Relaxed structures from a DFT study of Cu substituting for Al at the Σ3 (111)[1-10] symmetric tilt grain boundary in CsCl-type RhAl

They can include metastable forms and reference structures, such as a clean host or a free molecule. Learned potentials proposed many of the starting structures, and made any amorphous part.

A periodic cell (Al63CuRh64), relaxed in r2SCAN:
128
Lattice="11.9142 0 0 0 11.9142 0 0 0 11.9142" pbc="T T T"
Rh 5.96 0.002 0.003
Rh 8.93 0.002 0.003
Rh 5.961 2.976 0.003
Rh 8.931 2.976 0.003
Rh 0.001 5.961 0.003
Rh 2.975 5.961 0.003
Rh 5.956 5.957 0.001
Rh 8.935 5.957 0.001
Rh 0.001 8.932 0.003
Rh 2.975 8.932 0.003
Rh 5.956 8.935 0.001
Rh 8.935 8.936 0.001
Cu 1.488 1.489 1.49
Al 4.424 1.489 1.49
Al 7.445 1.489 1.49
Al 10.467 1.489 1.49
Al 1.489 4.426 1.49
Al 4.463 4.465 1.49
Al 7.446 4.466 1.49
Al 10.428 4.465 1.49
Al 1.488 7.446 1.49
Al 4.465 7.446 1.49
Al 7.445 7.446 1.49
Al 10.426 7.446 1.49
Al 4.463 10.427 1.49
Al 7.445 10.426 1.49
Al 10.428 10.428 1.49
Al 1.488 10.466 1.49
Rh 5.96 0.002 2.977
Rh 8.931 0.002 2.977
Rh 2.996 2.995 2.997
Rh 5.961 2.976 2.977
Rh 8.931 2.976 2.977
Rh 11.896 2.994 2.996
Rh 0.002 5.961 2.977
Rh 2.975 5.96 2.977
Rh 5.956 5.957 2.979
Rh 8.935 5.957 2.979
Rh 0.002 8.932 2.977
Rh 2.975 8.931 2.977
Rh 5.956 8.935 2.979
Rh 8.935 8.936 2.978
Rh 2.995 11.898 2.996
Rh 11.896 11.898 2.997
Al 1.488 1.489 4.426
Al 4.464 1.489 4.465
Al 7.446 1.489 4.466
Al 10.427 1.489 4.465
Al 1.488 4.465 4.465
Al 4.461 4.462 4.463
Al 7.446 4.465 4.465
Al 10.43 4.462 4.463
Al 1.488 7.446 4.466
Al 4.464 7.446 4.465
Al 7.446 7.446 4.469
Al 10.427 7.446 4.465
Al 1.488 10.427 4.465
Al 4.461 10.43 4.463
Al 7.445 10.427 4.465
Al 10.43 10.43 4.463
Rh 0.002 0.002 5.962
Rh 2.975 0.002 5.962
Rh 5.956 0 5.958
Rh 8.935 0 5.958
Rh 0.002 2.976 5.962
Rh 2.975 2.976 5.962
Rh 5.956 2.978 5.958
Rh 8.935 2.978 5.958
Rh 0 5.957 5.958
Rh 2.977 5.957 5.958
Rh 5.955 5.955 5.956
Rh 8.937 5.955 5.956
Rh 0 8.935 5.957
Rh 2.977 8.935 5.958
Rh 5.954 8.937 5.956
Rh 8.937 8.937 5.956
Al 1.488 1.489 7.447
Al 4.465 1.489 7.447
Al 7.445 1.489 7.447
Al 10.426 1.489 7.447
Al 1.488 4.466 7.447
Al 4.464 4.465 7.447
Al 7.445 4.469 7.447
Al 10.427 4.465 7.447
Al 1.488 7.446 7.447
Al 4.467 7.446 7.447
Al 7.445 7.446 7.447
Al 10.424 7.446 7.447
Al 1.488 10.426 7.447
Al 4.464 10.427 7.447
Al 7.445 10.424 7.447
Al 10.427 10.427 7.447
Rh 0.002 0.002 8.932
Rh 2.975 0.002 8.932
Rh 5.956 0 8.936
Rh 8.935 0 8.936
Rh 0.002 2.976 8.932
Rh 2.975 2.976 8.932
Rh 5.956 2.978 8.936
Rh 8.935 2.978 8.936
Rh -0.001 5.957 8.936
Rh 2.977 5.957 8.936
Rh 5.954 5.955 8.938
Rh 8.937 5.955 8.938
Rh 0 8.936 8.936
Rh 2.977 8.936 8.936
Rh 5.954 8.937 8.938
Rh 8.936 8.937 8.938
Al 4.464 1.489 10.428
Al 7.445 1.489 10.427
Al 10.427 1.489 10.428
Al 1.488 4.465 10.429
Al 4.461 4.462 10.431
Al 7.445 4.465 10.428
Al 10.43 4.463 10.431
Al 1.488 7.446 10.428
Al 4.464 7.446 10.428
Al 7.445 7.446 10.425
Al 10.427 7.446 10.428
Al 1.488 10.428 10.429
Al 4.461 10.43 10.431
Al 7.445 10.427 10.428
Al 10.43 10.43 10.431
Al 1.488 1.489 10.468
Rh 2.995 2.995 11.897
Rh 11.896 2.995 11.898
Rh 2.995 11.898 11.897
Rh 11.895 11.898 11.897

A periodic cell (Al55CuRh56), relaxed in r2SCAN with the first 20 atoms held:
112
Lattice="8.4246 0 0 4.2123 7.2959 0 0 0 24.8671" pbc="T T T"
Rh 2.106 1.216 0
Rh 6.318 1.216 0
Rh 4.212 4.864 0
Rh 8.425 4.864 0
Al 0 0 1.223
Al 4.212 0 1.223
Al 2.106 3.648 1.223
Al 6.318 3.648 1.223
Rh 4.212 2.432 1.934
Rh 8.425 2.432 1.934
Rh 6.318 6.08 1.934
Rh 10.531 6.08 1.934
Rh 4.212 2.432 22.933
Rh 8.425 2.432 22.933
Rh 6.318 6.08 22.933
Rh 10.531 6.08 22.933
Al 0 0 23.644
Al 4.212 0 23.644
Al 2.106 3.648 23.644
Al 6.318 3.648 23.644
Al 2.106 1.216 2.718
Al 6.318 1.216 2.717
Al 4.212 4.864 2.718
Al 8.424 4.864 2.716
Rh 4.212 0.001 3.68
Rh 8.424 0 3.683
Rh 2.106 3.648 3.68
Rh 6.317 3.648 3.68
Al 4.211 2.432 4.487
Al 8.424 2.431 4.489
Al 6.317 6.08 4.489
Al 10.53 6.08 4.489
Rh 2.105 1.216 5.367
Rh 6.316 1.216 5.367
Rh 4.211 4.863 5.366
Rh 8.423 4.864 5.36
Al 6.317 3.648 6.227
Al 10.528 3.648 6.227
Al 8.423 7.294 6.227
Al 12.635 7.295 6.237
Rh 4.21 2.431 7.082
Rh 8.423 2.435 7.08
Rh 6.321 6.076 7.08
Rh 10.525 6.076 7.08
Al 2.102 1.213 7.976
Al 6.318 1.212 7.976
Al 4.21 4.864 7.976
Al 8.422 4.862 7.967
Rh 12.635 7.294 8.743
Rh 6.322 3.649 8.76
Rh 10.523 3.649 8.76
Rh 8.422 7.287 8.76
Al 4.21 2.429 9.74
Al 8.422 2.387 9.769
Al 6.28 6.098 9.769
Al 10.565 6.098 9.769
Rh 2.124 1.224 10.513
Rh 6.296 1.224 10.513
Rh 4.21 4.839 10.513
Rh 8.422 4.861 10.499
Al 6.317 3.646 11.214
Al 10.526 3.646 11.214
Al 8.422 7.291 11.213
Cu 12.634 7.294 11.276
Rh 4.209 2.434 12.454
Rh 8.421 2.52 12.463
Rh 6.392 6.036 12.463
Rh 10.449 6.037 12.463
Al 4.209 7.291 13.524
Al 10.524 3.646 13.65
Al 8.421 7.288 13.65
Al 6.318 3.646 13.65
Rh 2.098 1.209 14.346
Rh 6.319 1.21 14.346
Rh 4.209 4.866 14.347
Rh 8.421 4.86 14.378
Al 4.209 2.428 15.129
Al 8.421 2.421 15.127
Al 6.309 6.08 15.127
Al 10.534 6.08 15.127
Rh 2.104 3.644 16.106
Rh 6.315 3.644 16.107
Rh 8.422 7.293 16.106
Rh 12.634 7.293 16.066
Al 2.101 1.211 16.893
Al 6.318 1.211 16.893
Al 4.209 4.864 16.894
Al 8.422 4.861 16.908
Rh 4.21 2.429 17.783
Rh 8.422 2.426 17.783
Rh 6.313 6.079 17.783
Rh 10.531 6.079 17.783
Al 4.21 0 18.642
Al 2.105 3.646 18.642
Al 6.315 3.646 18.642
Al 12.635 7.294 18.627
Rh 2.104 1.215 19.499
Rh 6.317 1.215 19.499
Rh 4.211 4.864 19.499
Rh 8.423 4.863 19.501
Al 4.211 2.431 20.381
Al 8.423 2.43 20.381
Al 6.316 6.08 20.381
Al 10.53 6.08 20.381
Rh 4.211 0 21.186
Rh 8.423 0 21.183
Rh 6.318 3.648 21.186
Rh 10.53 3.648 21.186
Al 2.106 1.216 22.152
Al 6.318 1.216 22.152
Al 4.212 4.864 22.152
Al 8.424 4.864 22.154

A periodic cell (Al55CuRh56), relaxed in r2SCAN with the first 20 atoms held:
112
Lattice="8.4246 0 0 4.2123 7.2959 0 0 0 24.8671" pbc="T T T"
Rh 2.106 1.216 0
Rh 6.318 1.216 0
Rh 4.212 4.864 0
Rh 8.425 4.864 0
Al 0 0 1.223
Al 4.212 0 1.223
Al 2.106 3.648 1.223
Al 6.318 3.648 1.223
Rh 4.212 2.432 1.934
Rh 8.425 2.432 1.934
Rh 6.318 6.08 1.934
Rh 10.531 6.08 1.934
Rh 4.212 2.432 22.933
Rh 8.425 2.432 22.933
Rh 6.318 6.08 22.933
Rh 10.531 6.08 22.933
Al 0 0 23.644
Al 4.212 0 23.644
Al 2.106 3.648 23.644
Al 6.318 3.648 23.644
Al 2.106 1.216 2.718
Al 6.317 1.216 2.718
Al 4.212 4.864 2.718
Al 8.424 4.864 2.717
Rh -0.001 0 3.675
Rh 4.212 0 3.677
Rh 2.106 3.648 3.678
Rh 6.318 3.648 3.678
Al 4.212 2.432 4.497
Al 8.424 2.432 4.485
Al 6.317 6.08 4.485
Al 10.53 6.08 4.485
Rh 2.102 1.214 5.359
Rh 6.32 1.214 5.359
Rh 4.211 4.868 5.359
Rh 8.424 4.864 5.361
Al 4.211 0 6.223
Al 8.423 0 6.223
Al 2.105 3.647 6.223
Al 6.317 3.647 6.223
Rh 4.211 2.431 7.062
Rh 8.423 2.425 7.069
Rh 6.312 6.081 7.069
Rh 10.534 6.081 7.069
Al 2.126 1.227 7.984
Al 6.295 1.227 7.984
Al 4.211 4.836 7.986
Al 8.423 4.862 7.977
Rh 6.34 3.659 8.748
Rh 10.505 3.659 8.748
Rh 4.21 7.294 8.745
Rh 8.423 7.267 8.748
Cu 4.21 2.431 9.75
Al 8.423 2.439 9.725
Al 6.325 6.073 9.725
Al 10.521 6.073 9.725
Rh 2.069 1.194 10.524
Rh 6.352 1.194 10.524
Rh 4.21 4.903 10.526
Rh 8.422 4.862 10.56
Al 4.21 0.063 11.182
Al 2.16 3.614 11.183
Al 6.26 3.614 11.182
Al 12.635 7.295 11.202
Rh 8.422 2.439 12.448
Rh 6.32 6.08 12.449
Rh 10.524 6.08 12.449
Rh 4.209 2.433 12.481
Al 6.322 3.648 13.634
Al 10.521 3.647 13.634
Al 4.209 7.291 13.646
Al 8.422 7.284 13.634
Rh 2.1 1.211 14.36
Rh 6.318 1.211 14.36
Rh 4.209 4.863 14.36
Rh 8.422 4.86 14.358
Al 4.209 2.428 15.127
Al 8.422 2.428 15.135
Al 6.316 6.076 15.135
Al 10.528 6.076 15.135
Rh 6.317 3.645 16.101
Rh 10.527 3.645 16.101
Rh 4.21 7.293 16.106
Rh 8.422 7.292 16.101
Al 2.105 1.214 16.904
Al 6.315 1.214 16.904
Al 4.21 4.86 16.904
Al 8.422 4.861 16.905
Rh 4.21 2.429 17.784
Rh 8.422 2.429 17.787
Rh 6.316 6.077 17.787
Rh 10.529 6.077 17.787
Al 2.104 3.646 18.643
Al 6.317 3.646 18.643
Al 4.211 7.294 18.645
Al 8.423 7.294 18.643
Rh 2.105 1.215 19.502
Rh 6.317 1.215 19.502
Rh 4.211 4.863 19.502
Rh 8.423 4.863 19.503
Al 4.211 2.431 20.383
Al 8.424 2.432 20.384
Al 6.317 6.079 20.384
Al 10.53 6.079 20.384
Rh -0.001 0 21.187
Rh 4.212 0 21.187
Rh 2.105 3.648 21.186
Rh 6.317 3.648 21.187
Al 2.106 1.216 22.154
Al 6.318 1.216 22.155
Al 4.212 4.864 22.154
Al 8.424 4.864 22.155

A slab (Al55CuRh56), relaxed in r2SCAN with the first 20 atoms held:
112
Lattice="8.4246 0 0 4.2123 7.2959 0 0 0 36.31" pbc="T T F"
Rh 4.208 2.438 16.63
Rh 8.42 2.438 16.63
Rh 6.314 6.086 16.63
Rh 10.526 6.086 16.63
Al 4.208 0.006 17.323
Al 8.421 0.006 17.323
Al 6.314 3.654 17.323
Al 10.527 3.654 17.323
Rh 2.102 1.222 18.542
Rh 6.314 1.222 18.542
Rh 4.208 4.87 18.542
Rh 8.42 4.87 18.542
Al 4.208 0.006 19.759
Al 8.421 0.006 19.759
Al 6.314 3.654 19.759
Al 10.527 3.654 19.759
Rh 4.208 2.438 20.448
Rh 8.42 2.438 20.448
Rh 6.314 6.086 20.448
Rh 10.526 6.086 20.448
Rh 4.208 2.438 6.501
Rh 8.42 2.437 6.501
Rh 6.314 6.085 6.5
Rh 10.526 6.085 6.501
Al 4.208 0.006 7.134
Al 8.42 0.006 7.134
Al 6.314 3.654 7.134
Al 10.526 3.654 7.134
Rh 2.101 1.222 8.092
Rh 6.314 1.222 8.092
Rh 4.207 4.87 8.092
Rh 8.42 4.87 8.092
Al 4.208 2.438 8.888
Al 8.42 2.438 8.888
Al 6.314 6.086 8.888
Al 10.526 6.086 8.888
Rh 4.208 0.006 9.799
Rh 8.42 0.006 9.799
Rh 6.314 3.654 9.799
Rh 10.526 3.654 9.799
Al 2.101 1.221 10.591
Al 6.314 1.221 10.591
Al 4.208 4.869 10.591
Al 8.42 4.869 10.591
Rh 4.208 2.438 11.5
Rh 8.42 2.438 11.5
Rh 6.314 6.086 11.5
Rh 10.526 6.086 11.5
Al 4.208 0.005 12.32
Al 8.42 0.005 12.32
Al 6.314 3.653 12.32
Al 10.526 3.653 12.32
Rh 2.102 1.222 13.199
Rh 6.314 1.222 13.199
Rh 4.208 4.87 13.199
Rh 8.42 4.87 13.199
Al 4.208 2.437 14.073
Al 8.42 2.437 14.073
Al 6.314 6.085 14.073
Al 10.526 6.085 14.073
Rh 4.208 0.005 14.877
Rh 8.42 0.005 14.877
Rh 6.314 3.653 14.877
Rh 10.526 3.653 14.877
Al 2.102 1.222 15.833
Al 6.314 1.222 15.833
Al 4.208 4.87 15.833
Al 8.42 4.87 15.834
Al 2.101 1.221 21.245
Al 6.315 1.221 21.245
Al 4.208 4.87 21.245
Al 8.42 4.87 21.248
Rh 4.208 0.005 22.2
Rh 8.42 0.005 22.204
Rh 6.313 3.652 22.2
Rh 10.527 3.652 22.2
Al 4.208 2.436 23.012
Al 8.42 2.436 23.013
Al 6.313 6.085 23.013
Al 10.527 6.085 23.013
Rh 2.1 1.22 23.876
Rh 6.316 1.22 23.876
Rh 4.208 4.87 23.876
Rh 8.42 4.869 23.877
Al 4.208 0.004 24.749
Al 6.314 3.652 24.749
Al 10.526 3.652 24.749
Al 8.42 0.004 24.77
Rh 4.208 2.438 25.59
Rh 8.42 2.444 25.59
Rh 6.32 6.081 25.59
Rh 10.52 6.081 25.59
Al 2.103 1.221 26.471
Al 6.313 1.221 26.471
Al 4.208 4.867 26.472
Al 8.42 4.869 26.483
Rh 8.42 0.005 27.258
Rh 6.322 3.658 27.258
Rh 10.518 3.658 27.258
Rh 8.42 7.292 27.257
Al 4.208 2.436 28.297
Al 8.42 2.405 28.303
Al 6.286 6.1 28.301
Al 10.554 6.1 28.301
Rh 2.129 1.237 28.947
Rh 6.287 1.237 28.947
Rh 4.208 4.836 28.949
Rh 8.42 4.87 28.983
Cu 8.42 0.003 29.82
Al 6.323 3.656 29.787
Al 10.517 3.656 29.787
Al 8.42 7.292 29.785

A slab (Al55CuRh56), relaxed in r2SCAN with the first 20 atoms held:
112
Lattice="8.4246 0 0 4.2123 7.2959 0 0 0 36.31" pbc="T T F"
Rh 4.208 2.438 16.63
Rh 8.42 2.438 16.63
Rh 6.314 6.086 16.63
Rh 10.526 6.086 16.63
Al 4.208 0.006 17.323
Al 8.421 0.006 17.323
Al 6.314 3.654 17.323
Al 10.527 3.654 17.323
Rh 2.102 1.222 18.542
Rh 6.314 1.222 18.542
Rh 4.208 4.87 18.542
Rh 8.42 4.87 18.542
Al 4.208 0.006 19.759
Al 8.421 0.006 19.759
Al 6.314 3.654 19.759
Al 10.527 3.654 19.759
Rh 4.208 2.438 20.448
Rh 8.42 2.438 20.448
Rh 6.314 6.086 20.448
Rh 10.526 6.086 20.448
Rh 4.207 2.437 6.501
Rh 8.419 2.437 6.501
Rh 6.313 6.085 6.501
Rh 10.526 6.085 6.501
Al 4.207 0.006 7.135
Al 8.419 0.006 7.135
Al 6.313 3.654 7.135
Al 10.526 3.654 7.135
Rh 2.101 1.221 8.092
Rh 6.313 1.221 8.092
Rh 4.207 4.869 8.092
Rh 8.419 4.869 8.092
Al 4.207 2.438 8.888
Al 8.419 2.438 8.888
Al 6.313 6.086 8.888
Al 10.526 6.086 8.888
Rh 4.207 0.005 9.8
Rh 8.419 0.005 9.8
Rh 6.313 3.653 9.8
Rh 10.526 3.653 9.8
Al 2.101 1.221 10.591
Al 6.313 1.221 10.591
Al 4.207 4.869 10.591
Al 8.419 4.869 10.591
Rh 4.207 2.437 11.5
Rh 8.42 2.437 11.5
Rh 6.313 6.085 11.5
Rh 10.526 6.085 11.5
Al 4.207 0.004 12.32
Al 8.42 0.004 12.32
Al 6.313 3.652 12.32
Al 10.526 3.652 12.32
Rh 2.101 1.221 13.199
Rh 6.314 1.221 13.199
Rh 4.207 4.869 13.199
Rh 8.42 4.869 13.198
Al 4.208 2.437 14.073
Al 8.42 2.437 14.073
Al 6.314 6.085 14.073
Al 10.526 6.085 14.073
Rh 4.208 0.005 14.877
Rh 8.42 0.005 14.877
Rh 6.314 3.653 14.877
Rh 10.526 3.653 14.877
Al 2.102 1.222 15.834
Al 6.314 1.221 15.834
Al 4.208 4.87 15.834
Al 8.42 4.869 15.834
Al 2.103 1.222 21.249
Al 6.313 1.222 21.249
Al 4.208 4.869 21.249
Al 8.42 4.869 21.249
Rh 4.208 0.005 22.2
Rh 8.42 0.005 22.199
Rh 6.314 3.653 22.2
Rh 10.527 3.653 22.2
Al 4.208 2.437 23.029
Al 8.421 2.437 23.013
Al 6.315 6.084 23.013
Al 10.527 6.085 23.013
Rh 2.1 1.22 23.874
Rh 6.317 1.22 23.874
Rh 4.208 4.871 23.874
Rh 8.421 4.869 23.879
Al 4.209 0.007 24.753
Al 8.421 0.004 24.754
Al 6.313 3.651 24.753
Al 10.529 3.651 24.753
Rh 4.209 2.438 25.592
Rh 8.421 2.434 25.584
Rh 6.312 6.087 25.583
Rh 10.53 6.087 25.583
Al 2.118 1.229 26.482
Al 6.3 1.229 26.482
Al 4.209 4.851 26.483
Al 8.421 4.868 26.485
Rh 8.421 0.005 27.25
Rh 6.324 3.658 27.255
Rh 10.519 3.658 27.255
Rh 8.421 7.291 27.256
Cu 4.209 2.437 28.35
Al 8.421 2.446 28.287
Al 6.323 6.08 28.287
Al 10.52 6.08 28.287
Rh 2.066 1.2 28.963
Rh 6.352 1.2 28.963
Rh 4.209 4.91 28.964
Rh 8.421 4.87 28.975
Al 8.421 0.005 29.795
Al 4.209 0.111 29.759
Al 2.192 3.6 29.759
Al 6.225 3.6 29.759
